Relaxed structures from a DFT study of a Si dangling bond (backed by two Si and one O) near the interface of HfO2/nitrided SiO2 on Si(001)

They can include metastable forms and reference structures, such as a clean host or a free molecule. Learned potentials proposed many of the starting structures, and made any amorphous part.

A reaction's end (H5Hf33N8O122Si124, net moment 1 μB), relaxed in r2SCAN:
292
Lattice="10.8885 0 0 0 10.8885 0 0.129 1.8907 38.3862" pbc="T T T"
O 2.273 8.223 0.046
Si 1.696 2.219 0.248
Si 6.54 1.246 0.287
Si 9.987 4.967 0.341
Si 7.041 7.457 0.31
Si 9.173 9.758 0.314
Si 4.737 10.544 0.407
Si 3.87 4.433 0.495
Si 1.245 7.149 0.802
Si 2.838 0.549 1.504
Si 5.564 3.139 1.492
Si 0.082 3.25 1.631
Si 8.261 5.944 1.624
Si 5.505 8.673 1.636
Si 8.143 0.402 1.763
Si 10.787 8.733 1.751
Si 2.75 5.848 1.977
Si 6.884 4.529 2.917
Si 1.435 10.089 2.923
Si 4.146 1.872 2.974
Si 9.582 1.852 2.96
Si 4.168 7.335 3.069
Si 9.492 7.315 3.108
Si 6.825 9.931 3.136
Si 1.349 4.483 3.205
Si 0.085 0.519 4.338
Si 8.219 3.204 4.34
Si 5.553 5.921 4.347
Si 5.449 0.48 4.38
Si 2.803 3.156 4.445
Si 10.883 5.938 4.444
Si 2.751 8.703 4.355
Si 8.18 8.629 4.503
Si 6.846 1.843 5.706
Si 4.166 4.577 5.723
Si 1.409 7.315 5.73
Si 9.604 10.032 5.724
Si 1.421 1.813 5.786
Si 9.537 4.554 5.776
Si 6.845 7.252 5.819
Si 4.099 10.027 5.766
Si 8.215 0.491 7.068
Si 0.052 3.201 7.11
Si 5.503 3.202 7.09
Si 2.788 5.938 7.068
Si 5.464 8.65 7.119
Si 0.041 8.656 7.097
Si 2.757 0.462 7.166
Si 8.212 5.908 7.168
Si 9.556 1.834 8.45
Si 1.432 4.577 8.446
Si 4.135 1.861 8.482
Si 6.831 4.553 8.484
Si 4.122 7.275 8.47
Si 9.611 7.279 8.496
Si 1.378 9.98 8.49
Si 6.862 10.023 8.455
Si 5.506 0.504 9.836
Si 2.777 3.239 9.844
Si 8.226 3.22 9.806
Si 5.47 5.908 9.84
Si 2.721 8.585 9.816
Si 8.209 8.636 9.816
Si 10.903 11.362 9.816
Si 0.114 5.915 9.86
Si 1.36 1.875 11.143
Si 4.078 9.977 11.087
Si 6.858 1.926 11.188
Si 9.61 4.545 11.176
Si 6.866 7.247 11.175
Si 9.583 9.966 11.183
Si 4.111 4.604 11.263
Si 1.496 7.204 11.298
Si 5.378 8.564 12.43
Si 2.719 11.37 12.413
Si 8.284 5.907 12.544
Si 0.075 8.57 12.54
Si 8.226 11.41 12.45
Si 0.05 3.212 12.595
Si 5.505 3.303 12.609
Si 2.865 5.901 12.821
Si 6.693 10.083 13.555
Si 4.037 1.875 13.725
Si 1.435 9.958 13.8
Si 9.564 1.783 13.9
Si 6.891 4.684 14.024
Si 9.636 7.264 13.97
Si 1.38 4.521 14.109
Si 4.324 7.298 14.191
Si 7.828 8.498 14.726
Si 5.16 11.182 14.959
Si 8.376 3.329 15.205
Si 3.018 8.967 15.218
Si 0.203 11.38 15.157
Si 6.505 6.692 15.347
Si 10.589 5.613 15.495
O 9.478 4.443 15.598
O 4.117 10.116 15.615
O 1.437 1.429 15.686
Si 1.824 3.014 15.892
H 8.018 9.126 16.039
O 5.955 0.985 16.161
O 10.327 10.64 16.398
O 7.84 2.726 16.625
H 3.137 3.136 16.555
O 2.262 8.546 16.607
H 0.75 3.47 16.792
O 7.271 6.708 16.895
O 10.783 5.895 17.116
Si 6.992 1.5 17.251
O 7.981 11.161 17.599
Si 9.392 10.369 17.678
O 4.447 7.802 17.826
O 9.234 8.738 17.846
O 2.278 6.26 17.854
Si 2.816 7.779 17.935
Si 7.964 7.719 18.02
O 6.048 2.032 18.449
Si 0.848 5.712 18.427
O 6.797 8.748 18.454
O 4.196 3.977 18.903
O 1.374 4.203 18.899
O 10.108 11.038 18.979
Si 5.406 8.233 19.063
Si 5.631 3.317 19.314
O 8.278 6.737 19.319
N 2.388 8.35 19.448
N 6.883 4.356 19.595
Si 2.788 4.252 19.715
O 0.245 6.448 19.75
O 2.709 11.098 19.837
O 4.813 9.443 19.94
O 5.709 6.905 19.959
Si 7.009 5.943 20.087
Si 3.212 9.6 20.217
O 8.402 1.941 20.286
Si 9.59 11.78 20.311
O 2.797 5.551 20.644
O 2.848 2.904 20.713
O 0.085 1.713 20.898
O 5.489 2.695 20.927
O 9.784 4.257 21.107
Hf 1.8 7.33 21.223
Hf 7.74 3.554 21.447
O 9.383 10.622 21.408
Hf 9.744 6.366 21.503
O 10.774 8.3 21.604
Hf 1.94 11.564 21.583
N 7.576 5.718 21.688
Si 4.097 2.773 21.761
Si 10.603 3.056 21.872
N 2.69 9.46 21.858
O 8.333 8.237 21.964
Si 9.577 9.236 22.176
O 0.642 5.927 22.322
O 3.618 1.404 22.504
O 1.071 3.355 22.631
O 9.331 2.517 22.729
O 4.092 3.995 22.819
O 2.991 6.787 22.886
O 5.486 8.198 23.046
Hf 7.12 7.167 23.257
O 7.009 3.424 23.394
Hf 2.161 4.977 23.407
O 1.361 11.332 23.501
O 9.222 6.374 23.666
Hf 3.657 8.568 23.677
O 9.692 9.626 23.751
O 1.451 8.397 24.309
Hf 8.366 2.324 24.544
Hf 3.074 1.295 24.595
O 4.944 2.135 24.634
Hf 5.358 4.15 24.562
O 6.389 5.906 24.768
O 7.104 11.594 24.759
Hf 0.561 10.02 24.947
O 1.092 5.667 24.981
O 3.6 10.299 25.037
O 2.054 3.039 25.054
O 3.616 4.948 25.145
O 7.505 8.316 25.064
O 9.822 11.856 25.08
O 9.915 3.679 25.174
Hf 9.948 5.667 25.342
Hf 8.31 10.118 25.347
O 3.75 7.681 25.515
Hf 0.334 2.315 25.965
Hf 1.949 7.255 26.001
O 1.499 11.521 26.01
O 9.947 9.5 26.29
O 7.72 2.606 26.439
Hf 5.779 1.435 26.479
Hf 6.93 6.877 26.548
O 5.336 3.616 26.624
O 8.5 5.748 26.638
O 3.659 1.634 26.706
Hf 3.221 3.811 26.846
O 1.429 9.09 26.76
O 10.877 6.714 27.045
Hf 3.069 10.412 27.196
O 5.592 8.209 27.333
O 7.703 10.912 27.276
O 10.232 1.824 27.628
O 1.401 3.263 27.593
O 2.627 5.953 27.636
O 5.1 10.653 27.56
O 5.856 5.783 27.923
O 8.106 8.229 28.003
Hf 10.097 8.507 27.991
Hf 8.294 1.836 28.267
O 6.216 1.973 28.428
Hf 6.576 9.569 28.536
Hf 4.397 7.191 28.614
O 3.091 8.806 28.63
O 1.929 11.247 28.666
O 3.881 3.831 28.844
Hf 5.934 3.936 28.811
Hf 0.903 5.749 28.861
Hf 0.73 1.986 29.195
O 7.926 3.621 29.333
O 10.319 10.041 29.261
O 0.566 7.688 29.356
O 10.706 4.1 29.52
O 5.615 8.329 29.837
Hf 1.533 9.608 29.929
O 9.532 1.717 29.979
O 4.644 6.061 30.321
O 7.376 10.495 30.272
O 2.06 5.687 30.364
O 1.991 2.89 30.6
Hf 3.422 4.389 30.801
O 5.521 3.594 30.893
Hf 9.304 3.707 30.899
O 0.852 11.617 30.935
O 8.816 5.605 31.127
O 3.023 9.801 31.16
Hf 9.729 10.928 31.206
O 0.181 9.286 31.643
Hf 5.477 7.472 31.724
Si 6.704 10.67 31.848
N 5.552 11.96 32.056
Si 6.042 2.672 32.151
O 7.727 2.778 32.303
O 0.151 4.124 32.339
Hf 1.188 2.272 32.394
N 5.721 9.386 32.38
Si 8.471 6.4 32.498
O 9.114 7.908 32.526
N 10.12 1.734 32.596
O 6.894 6.491 32.636
O 0.548 6.689 32.604
Hf 4.003 10.474 32.643
Si 10.712 8.145 32.72
N 8.171 10.984 32.656
O 3.08 3.865 32.816
O 3.995 6.947 32.885
Si 8.59 12.489 33.285
Si 10.886 5.363 33.369
O 5.572 3.442 33.502
O 2.604 12.048 33.484
O 9.289 5.586 33.662
O 2.929 9.489 33.996
Si 4.138 3.879 34.077
O 0.316 8.667 34.164
Si 3.967 6.801 34.486
O 1.044 2.519 34.844
O 0.719 5.054 34.789
Si 1.817 8.634 34.775
O 8.281 1.892 34.867
O 4.245 5.261 34.869
Si 2.498 1.749 35.011
O 2.477 7.172 35.007
O 3.674 2.813 35.212
O 5.139 7.692 35.202
Si 0.445 3.786 35.757
O 9.746 3.707 35.973
O 1.604 9.268 36.234
Si 8.688 2.524 36.319
O 2.519 11.668 36.26
O 4.259 9.705 36.618
Si 5.144 8.344 36.678
Si 2.743 10.193 36.873
O 7.4 3.097 37.147
O 1.225 3.714 37.152
O 6.594 8.726 37.282
O 9.566 12.392 37.251
H 9.614 6.341 37.428
H 4.639 12.084 37.376
O 4.465 7.258 37.646
O 8.264 10.471 38.248
O 2.93 5.252 38.266
O 0.396 7.982 38.38

A reaction's end (H5Hf33N8O122Si124, net moment 1 μB), relaxed in HSE06:
292
Lattice="10.8885 0 0 0 10.8885 0 0.129 1.8907 38.3862" pbc="T T T"
O 0.244 6.115 0.028
O 2.237 8.245 0.055
Si 6.533 1.252 0.308
Si 1.686 2.232 0.277
Si 7.033 7.469 0.345
Si 9.163 9.765 0.341
Si 9.972 4.989 0.376
Si 4.723 10.559 0.445
Si 3.866 4.434 0.53
Si 1.229 7.168 0.827
Si 2.829 0.57 1.541
Si 5.557 3.141 1.524
Si 0.074 3.273 1.656
Si 8.25 5.962 1.662
Si 5.5 8.692 1.666
Si 8.137 0.418 1.783
Si 10.778 8.752 1.784
Si 2.743 5.868 1.994
Si 6.872 4.543 2.943
Si 4.138 1.889 3.006
Si 9.573 1.874 2.978
Si 1.425 10.111 2.952
Si 9.482 7.337 3.139
Si 4.158 7.355 3.09
Si 1.341 4.508 3.226
Si 6.818 9.953 3.159
Si 0.074 0.546 4.358
Si 5.442 0.498 4.404
Si 8.212 3.224 4.361
Si 5.543 5.942 4.365
Si 2.744 8.725 4.375
Si 2.792 3.183 4.466
Si 10.875 5.96 4.465
Si 8.171 8.655 4.526
Si 6.838 1.865 5.723
Si 4.155 4.604 5.739
Si 1.402 7.339 5.746
Si 9.595 10.06 5.74
Si 1.406 1.845 5.806
Si 9.528 4.577 5.793
Si 6.834 7.277 5.836
Si 4.091 10.048 5.785
Si 8.208 0.517 7.082
Si 0.037 3.232 7.136
Si 5.492 3.227 7.097
Si 2.781 5.966 7.082
Si 0.035 8.684 7.106
Si 5.457 8.675 7.138
Si 2.748 0.493 7.173
Si 8.203 5.934 7.18
Si 4.124 1.891 8.487
Si 9.538 1.861 8.471
Si 1.424 4.614 8.461
Si 6.816 4.579 8.488
Si 4.113 7.301 8.486
Si 9.604 7.308 8.499
Si 1.369 10.014 8.492
Si 6.856 10.053 8.468
Si 5.495 0.537 9.839
Si 10.899 0.502 9.822
Si 8.195 3.247 9.819
Si 2.769 3.269 9.847
Si 5.462 5.93 9.849
Si 2.712 8.626 9.814
Si 8.208 8.665 9.818
Si 0.108 5.961 9.87
Si 1.357 1.906 11.146
Si 4.072 10.008 11.085
Si 6.818 1.965 11.21
Si 9.599 4.574 11.158
Si 6.866 7.272 11.166
Si 9.583 9.994 11.185
Si 4.091 4.633 11.272
Si 1.483 7.273 11.305
Si 5.377 8.588 12.406
Si 2.718 11.395 12.406
Si 8.215 11.44 12.422
Si 8.289 5.936 12.524
Si 10.928 3.249 12.577
Si 5.463 3.336 12.647
Si 0.077 8.636 12.578
Si 2.844 5.958 12.797
Si 6.713 10.088 13.523
Si 3.989 1.887 13.8
Si 1.441 10.044 13.847
Si 9.543 1.814 13.868
Si 6.9 4.722 14.002
Si 9.65 7.265 13.963
Si 1.363 4.583 14.08
Si 4.324 7.333 14.159
Si 7.845 8.506 14.689
Si 5.196 11.168 14.923
Si 8.368 3.349 15.184
Si 3.033 8.995 15.21
Si 0.196 11.507 15.185
Si 2.402 2.838 15.264
Si 6.496 6.729 15.298
Si 10.595 5.602 15.475
O 9.512 4.413 15.582
O 4.152 10.12 15.606
O 1.262 1.738 15.751
H 8.018 9.15 15.996
O 5.962 1.01 16.121
H 4.981 4.584 16.072
O 10.358 10.708 16.412
O 7.825 2.747 16.599
O 2.282 8.567 16.596
H 4.511 4.626 16.651
O 7.245 6.746 16.847
O 10.803 5.871 17.085
Si 6.994 1.51 17.218
O 7.987 11.175 17.554
Si 9.392 10.385 17.657
O 2.286 6.273 17.818
O 4.452 7.809 17.817
O 9.218 8.752 17.795
Si 2.824 7.786 17.918
Si 7.949 7.731 17.983
O 6.064 2.011 18.436
Si 0.872 5.689 18.384
O 6.795 8.755 18.453
O 1.406 4.162 18.77
O 4.197 3.925 18.87
O 10.078 11.02 18.986
Si 5.41 8.222 19.056
Si 5.63 3.285 19.304
O 8.265 6.723 19.259
N 2.391 8.339 19.433
N 6.873 4.331 19.597
Si 2.781 4.211 19.652
O 0.26 6.394 19.721
O 2.721 11.075 19.842
O 5.717 6.884 19.93
O 4.816 9.414 19.953
Si 7.018 5.928 20.054
Si 3.216 9.577 20.214
O 8.393 1.909 20.313
Si 9.579 11.753 20.325
O 2.78 5.519 20.564
O 2.824 2.893 20.685
O 0.076 1.682 20.909
O 5.462 2.673 20.91
O 9.783 4.222 21.107
Hf 1.803 7.28 21.182
Hf 7.741 3.54 21.44
O 9.402 10.588 21.416
Hf 9.748 6.334 21.501
O 10.772 8.257 21.593
Hf 1.931 11.511 21.582
Si 4.067 2.758 21.735
N 7.59 5.709 21.656
N 2.681 9.431 21.848
Si 10.598 3.025 21.877
O 8.339 8.211 21.968
Si 9.587 9.2 22.178
O 0.648 5.89 22.301
O 3.592 1.395 22.49
O 1.06 3.33 22.637
O 9.327 2.497 22.736
O 4.076 3.97 22.803
O 2.983 6.75 22.849
O 5.48 8.159 23.046
Hf 7.119 7.143 23.25
O 7.009 3.408 23.389
Hf 2.15 4.951 23.406
O 1.368 11.301 23.507
O 9.22 6.331 23.651
Hf 3.645 8.528 23.666
O 9.704 9.592 23.751
O 1.458 8.367 24.312
Hf 8.363 2.299 24.543
Hf 5.349 4.122 24.548
Hf 3.072 1.265 24.591
O 4.941 2.111 24.63
O 6.382 5.881 24.76
O 7.11 11.567 24.761
Hf 0.57 9.989 24.949
O 1.083 5.649 24.975
O 3.591 10.27 25.035
O 2.05 3.005 25.062
O 3.606 4.908 25.135
O 7.501 8.293 25.058
O 9.817 11.83 25.084
O 9.908 3.653 25.188
Hf 9.94 5.643 25.337
Hf 8.315 10.094 25.351
O 3.743 7.638 25.494
Hf 0.333 2.287 25.969
Hf 1.949 7.228 26.005
O 1.499 11.495 26.011
O 9.951 9.465 26.286
O 7.71 2.583 26.434
Hf 5.779 1.415 26.477
Hf 6.909 6.861 26.541
O 5.33 3.595 26.617
O 8.492 5.753 26.624
O 3.659 1.608 26.7
Hf 3.22 3.779 26.842
O 1.439 9.066 26.755
O 10.874 6.687 27.043
Hf 3.066 10.393 27.2
O 5.581 8.186 27.346
O 7.699 10.892 27.278
O 10.235 1.806 27.632
O 1.399 3.239 27.596
O 2.618 5.929 27.631
O 5.099 10.633 27.556
O 5.851 5.765 27.935
O 8.095 8.218 27.998
Hf 10.088 8.48 27.993
Hf 8.294 1.824 28.26
O 6.22 1.954 28.422
Hf 6.568 9.551 28.54
Hf 4.397 7.167 28.638
O 3.088 8.786 28.642
O 1.921 11.22 28.674
O 3.884 3.818 28.842
Hf 5.935 3.912 28.81
Hf 0.896 5.723 28.861
Hf 0.728 1.969 29.2
O 7.923 3.594 29.342
O 10.316 10.009 29.268
O 0.554 7.66 29.35
O 10.706 4.07 29.537
O 5.622 8.302 29.843
Hf 1.525 9.586 29.937
O 9.525 1.692 29.969
O 2.067 5.667 30.348
O 4.642 6.048 30.349
O 7.371 10.477 30.283
O 1.991 2.865 30.613
Hf 3.421 4.369 30.799
O 5.509 3.565 30.891
Hf 9.303 3.67 30.92
O 0.833 11.605 30.942
O 8.825 5.569 31.163
O 3.002 9.795 31.18
Hf 9.72 10.917 31.205
O 0.164 9.265 31.645
Hf 5.493 7.461 31.737
Si 6.702 10.66 31.855
N 5.546 11.943 32.064
Si 6.028 2.654 32.156
O 7.706 2.764 32.312
Hf 1.178 2.266 32.399
O 0.158 4.117 32.363
N 5.717 9.38 32.381
Si 8.482 6.378 32.523
N 10.093 1.758 32.567
O 6.907 6.484 32.65
O 0.547 6.675 32.633
O 9.121 7.885 32.554
Si 10.715 8.132 32.737
Hf 4.001 10.462 32.65
N 8.169 10.978 32.661
O 3.079 3.86 32.816
O 4.018 6.964 32.912
Si 8.578 12.487 33.288
Si 10.886 5.35 33.396
O 5.558 3.426 33.502
O 2.588 12.047 33.493
O 9.292 5.571 33.693
O 2.946 9.494 34.027
Si 4.131 3.875 34.079
O 0.337 8.673 34.165
Si 3.979 6.801 34.507
O 0.714 5.038 34.816
Si 1.831 8.632 34.788
O 8.29 1.891 34.874
O 1.035 2.508 34.876
O 4.25 5.256 34.867
Si 2.491 1.744 35.02
O 2.486 7.17 35.016
O 3.661 2.814 35.213
O 5.142 7.684 35.243
Si 0.44 3.776 35.788
O 9.743 3.696 36.006
O 1.606 9.258 36.247
Si 8.677 2.517 36.336
O 2.534 11.656 36.259
Si 5.146 8.337 36.717
O 4.251 9.689 36.668
Si 2.736 10.188 36.89
O 7.39 3.09 37.165
O 1.218 3.719 37.184
O 6.589 8.734 37.32
O 9.546 12.384 37.271
H 4.612 12.099 37.416
H 9.592 6.366 37.465
O 4.487 7.242 37.684
O 2.923 5.261 38.301
O 8.26 10.475 38.288

A reaction's end (H5Hf33N8O122Si124, net moment 1 μB), relaxed in HSE06:
292
Lattice="10.8885 0 0 0 10.8885 0 0.129 1.8907 38.3862" pbc="T T T"
O 0.235 6.13 0.033
O 2.23 8.254 0.054
Si 6.529 1.264 0.307
Si 1.678 2.246 0.28
Si 9.158 9.779 0.346
Si 9.963 5.005 0.383
Si 7.026 7.483 0.352
Si 4.716 10.574 0.448
Si 3.859 4.447 0.536
Si 1.223 7.182 0.831
Si 2.823 0.586 1.546
Si 5.552 3.155 1.527
Si 0.067 3.287 1.66
Si 8.243 5.978 1.67
Si 5.492 8.708 1.671
Si 8.132 0.434 1.786
Si 10.774 8.768 1.789
Si 2.736 5.883 1.999
Si 6.863 4.561 2.949
Si 4.131 1.906 3.01
Si 9.565 1.891 2.984
Si 1.418 10.129 2.959
Si 4.149 7.374 3.096
Si 9.475 7.355 3.145
Si 1.333 4.524 3.231
Si 6.811 9.971 3.162
Si 5.435 0.517 4.408
Si 0.067 0.565 4.365
Si 8.205 3.243 4.367
Si 5.534 5.961 4.372
Si 2.736 8.744 4.383
Si 2.786 3.201 4.471
Si 10.868 5.978 4.471
Si 8.164 8.675 4.532
Si 6.828 1.886 5.727
Si 4.144 4.625 5.747
Si 9.586 10.081 5.748
Si 1.4 1.865 5.812
Si 9.52 4.597 5.801
Si 6.827 7.296 5.841
Si 1.392 7.358 5.753
Si 4.085 10.069 5.793
Si 8.2 0.542 7.088
Si 5.483 3.248 7.104
Si 0.033 3.255 7.142
Si 2.769 5.987 7.092
Si 0.024 8.703 7.113
Si 5.453 8.696 7.144
Si 2.741 0.514 7.18
Si 8.194 5.955 7.188
Si 4.113 1.918 8.496
Si 9.533 1.888 8.476
Si 1.41 4.638 8.477
Si 6.807 4.599 8.496
Si 4.107 7.322 8.489
Si 9.592 7.329 8.511
Si 1.362 10.033 8.495
Si 6.85 10.079 8.474
Si 10.893 0.525 9.822
Si 5.487 0.563 9.841
Si 8.19 3.272 9.827
Si 2.705 8.644 9.816
Si 8.205 8.694 9.829
Si 2.76 3.297 9.861
Si 5.45 5.949 9.856
Si 0.087 5.984 9.892
Si 4.056 10.039 11.081
Si 1.339 1.931 11.15
Si 6.821 1.982 11.211
Si 9.568 4.599 11.194
Si 6.841 7.306 11.168
Si 9.588 10.02 11.196
Si 4.081 4.666 11.291
Si 1.478 7.295 11.315
Si 5.356 8.622 12.403
Si 2.7 11.412 12.402
Si 8.219 11.462 12.431
Si 8.306 6.045 12.522
Si 5.444 3.329 12.63
Si 10.91 3.27 12.588
Si 0.097 8.676 12.589
Si 2.83 5.99 12.822
Si 6.715 10.1 13.515
Si 3.971 1.887 13.781
Si 9.524 1.848 13.885
Si 1.454 10.079 13.868
Si 9.678 7.317 13.977
Si 1.354 4.581 14.093
Si 4.334 7.372 14.164
Si 6.402 4.431 14.538
Si 7.854 8.527 14.69
Si 5.237 11.221 14.919
Si 3.08 9.063 15.233
Si 0.188 11.537 15.195
Si 2.409 2.843 15.278
Si 8.313 3.312 15.272
Si 6.536 6.725 15.29
O 9.359 4.527 15.444
H 5.323 4.059 15.528
Si 10.56 5.599 15.459
O 4.209 10.179 15.649
O 1.256 1.756 15.77
O 6.094 1.114 16.032
H 7.975 9.164 16.008
O 10.33 10.721 16.404
H 3.093 3.323 16.497
O 2.317 8.636 16.61
O 8.051 2.664 16.756
O 7.274 6.745 16.841
O 10.748 5.779 17.084
Si 7.058 1.487 17.25
O 7.949 11.082 17.604
Si 9.393 10.358 17.661
O 2.228 6.311 17.755
O 4.451 7.776 17.825
O 9.241 8.722 17.792
Si 2.819 7.798 17.911
Si 7.968 7.71 17.992
O 6.062 1.988 18.416
Si 0.858 5.676 18.363
O 6.805 8.72 18.466
O 1.43 4.166 18.743
O 4.22 3.924 18.835
O 10.091 11.001 18.98
Si 5.416 8.187 19.06
Si 5.64 3.269 19.285
O 8.28 6.699 19.267
N 2.388 8.338 19.431
Si 2.807 4.219 19.619
N 6.892 4.304 19.585
O 0.257 6.377 19.709
O 2.748 11.067 19.848
O 5.725 6.85 19.932
O 4.826 9.381 19.959
Si 7.029 5.899 20.052
Si 3.229 9.562 20.215
O 8.395 1.878 20.309
Si 9.588 11.729 20.32
O 2.809 5.543 20.506
O 2.834 2.914 20.664
O 0.083 1.661 20.903
O 5.463 2.663 20.895
O 9.789 4.197 21.098
Hf 1.812 7.258 21.169
Hf 7.746 3.513 21.434
O 9.417 10.563 21.411
Hf 9.754 6.309 21.489
O 10.777 8.23 21.593
Hf 1.933 11.486 21.58
Si 4.066 2.756 21.718
N 7.597 5.681 21.655
N 2.687 9.415 21.848
Si 10.605 3.004 21.872
O 8.342 8.192 21.963
Si 9.593 9.175 22.176
O 0.66 5.858 22.282
O 3.583 1.397 22.477
O 1.066 3.305 22.634
O 9.332 2.478 22.731
O 4.08 3.963 22.795
O 2.983 6.727 22.844
O 5.482 8.133 23.043
Hf 7.125 7.122 23.243
O 7.013 3.386 23.384
Hf 2.149 4.928 23.413
O 1.373 11.283 23.505
O 9.229 6.313 23.645
Hf 3.647 8.505 23.662
O 9.707 9.573 23.748
O 1.46 8.351 24.31
Hf 8.367 2.283 24.538
Hf 5.352 4.106 24.54
Hf 3.076 1.251 24.583
O 4.944 2.095 24.623
O 6.388 5.862 24.757
O 7.113 11.551 24.758
Hf 0.573 9.974 24.947
O 1.083 5.635 24.975
O 3.594 10.256 25.03
O 2.052 2.992 25.055
O 3.61 4.892 25.134
O 7.505 8.275 25.053
O 9.821 11.813 25.079
O 9.911 3.639 25.184
Hf 9.94 5.629 25.336
Hf 8.319 10.076 25.345
O 3.745 7.622 25.492
Hf 0.336 2.273 25.965
Hf 1.949 7.215 26.004
O 1.502 11.483 26.007
O 9.954 9.451 26.285
O 7.714 2.567 26.429
Hf 5.782 1.401 26.471
Hf 6.909 6.846 26.537
O 5.335 3.58 26.612
O 8.492 5.739 26.624
O 3.662 1.596 26.694
Hf 3.225 3.763 26.839
O 1.443 9.054 26.752
O 10.874 6.677 27.042
Hf 3.068 10.382 27.196
O 5.584 8.175 27.343
O 7.704 10.878 27.274
O 10.237 1.793 27.628
O 1.402 3.225 27.59
O 2.619 5.919 27.631
O 5.102 10.621 27.552
O 5.851 5.753 27.933
O 8.097 8.205 27.998
Hf 10.088 8.47 27.993
Hf 8.297 1.809 28.256
O 6.223 1.94 28.417
Hf 6.571 9.541 28.537
Hf 4.398 7.158 28.636
O 3.09 8.777 28.64
O 1.923 11.211 28.67
O 3.887 3.808 28.838
Hf 5.938 3.898 28.804
Hf 0.897 5.714 28.859
Hf 0.73 1.96 29.196
O 7.926 3.583 29.336
O 0.555 7.652 29.349
O 10.317 10 29.267
O 10.708 4.06 29.532
O 5.623 8.295 29.84
Hf 1.527 9.579 29.935
O 9.527 1.684 29.966
O 2.066 5.657 30.347
O 4.638 6.045 30.35
O 7.372 10.471 30.28
O 1.994 2.857 30.61
Hf 3.423 4.361 30.795
O 5.512 3.56 30.886
Hf 9.304 3.663 30.914
O 0.834 11.599 30.94
O 8.826 5.563 31.156
O 3.004 9.792 31.177
Hf 9.721 10.91 31.204
O 0.167 9.26 31.645
Hf 5.492 7.457 31.735
Si 6.703 10.656 31.852
N 5.548 11.94 32.062
Si 6.03 2.651 32.153
O 7.708 2.761 32.309
Hf 1.179 2.262 32.396
O 0.159 4.112 32.359
N 5.718 9.377 32.379
Si 8.483 6.373 32.515
O 9.123 7.88 32.547
N 10.094 1.752 32.565
O 6.909 6.479 32.643
O 0.55 6.67 32.628
Hf 4.002 10.459 32.649
Si 10.717 8.126 32.734
N 8.169 10.975 32.66
O 3.082 3.86 32.813
O 4.019 6.969 32.915
Si 8.579 12.484 33.286
Si 10.888 5.346 33.391
O 5.56 3.425 33.498
O 2.587 12.047 33.493
O 9.293 5.566 33.686
O 2.944 9.493 34.025
Si 4.133 3.875 34.076
O 0.337 8.665 34.164
Si 3.981 6.803 34.51
O 0.714 5.039 34.812
Si 1.831 8.631 34.788
O 8.292 1.892 34.873
O 1.034 2.51 34.877
O 4.255 5.256 34.865
Si 2.49 1.747 35.018
O 2.489 7.17 35.02
O 3.662 2.816 35.21
O 5.143 7.686 35.249
Si 0.439 3.78 35.788
O 9.742 3.7 36.004
O 1.604 9.259 36.245
Si 8.675 2.523 36.334
O 2.53 11.66 36.258
Si 5.143 8.344 36.721
O 4.247 9.696 36.667
Si 2.732 10.192 36.889
O 7.387 3.097 37.164
O 1.214 3.729 37.185
O 6.584 8.745 37.327
O 9.543 12.392 37.274
H 4.601 12.112 37.42
H 9.58 6.382 37.472
O 4.481 7.254 37.69
O 2.915 5.275 38.307
O 8.252 10.49 38.295
